Relaxed structures: Ba2LaNbO6

One point defect at a time was put into Ba2LaNbO6: O vacancy (6-fold site); La vacancy. The perfect cell has 40 atoms. Its lattice was held, and the atoms relaxed.

Ba2LaNbO6 (I4/m), relaxed in PBEsol:
{"group": "I4/m", "cell": {"a": 6.022, "c": 8.714}, "sites": [["Ba", "4d", 0, 0.5, 0.25], ["La", "2a", 0, 0, 0], ["Nb", "2b", 0, 0, 0.5], ["O", "4e", 0, 0, 0.2702], ["O", "8h", 0.1703, 0.2845, 0.5]]}

A neutral O vacancy (6-fold site) in Ba2LaNbO6 (I4/m), 40-atom cell, spin-polarized, relaxed in PBEsol:
{"group": "I4", "cell": {"a": 8.517, "c": 17.427}, "sites": [["Ba", "8c", 0.2411, 0.2458, 0.6253], ["Ba", "8c", 0.2439, 0.7531, 0.8771], ["La", "2a", 0, 0, 0.0017], ["La", "2a", 0, 0, 0.5011], ["La", "4b", 0, 0.5, 0.2497], ["Nb", "2a", 0, 0, 0.2549], ["Nb", "2a", 0, 0, 0.7523], ["Nb", "4b", 0, 0.5, 0.0005], ["O", "2a", 0, 0, 0.364], ["O", "2a", 0, 0, 0.6362], ["O", "2a", 0, 0, 0.8697], ["O", "4b", 0, 0.5, 0.115], ["O", "4b", 0, 0.5, 0.3846], ["O", "8c", 0.0528, 0.2238, 0.241], ["O", "8c", 0.0531, 0.2285, 0.7528], ["O", "8c", 0.0537, 0.73, 0.0013], ["O", "8c", 0.054, 0.7288, 0.4989]]}

A neutral La vacancy in Ba2LaNbO6 (I4/m), 40-atom cell, spin-polarized, relaxed in PBEsol:
39
Lattice="6.0221 -6.0221 0 6.0221 6.0221 0 0 -6.0221 8.7136" pbc="T T T"
Nb 3.004 -3.009 0.006
Nb 9.026 -3.009 0.005
La 6.015 0.001 0.006
O 7.543 -4.277 0.073
O 4.641 -1.871 0.201
O 1.831 -1.464 0.215
O 7.778 -1.494 0.418
Ba 6.047 3.281 1.833
Ba 9.437 -0.033 1.907
O 3.044 -3.352 1.992
O 9.307 -3.226 2.007
Ba 6.052 -3.251 2.065
Ba 2.821 0.053 2.131
O 5.73 0.49 2.356
O 6.109 -5.971 2.488
O 1.194 -1.453 3.81
O 7.083 -1.671 4.124
O 4.369 -1.185 4.211
Nb 6.028 -0.05 4.159
O 4.395 -7.068 4.293
La 2.935 -3.046 4.331
La 9.095 -2.972 4.394
O 7.624 1.06 4.443
O 7.657 -4.829 4.513
Nb 5.999 -5.968 4.567
O 4.946 -4.343 4.6
O 10.831 -4.566 4.916
O 5.917 -0.052 6.239
O 6.3 -6.509 6.369
Ba 9.204 -6.07 6.596
O 2.724 -2.791 6.719
Ba 5.978 -2.767 6.661
O 8.985 -2.667 6.734
Ba 2.595 -5.986 6.815
Ba 5.985 -9.304 6.89
O 4.254 -4.522 8.306
O 10.201 -4.555 8.511
O 7.39 -4.15 8.526
O 4.489 -1.741 8.654
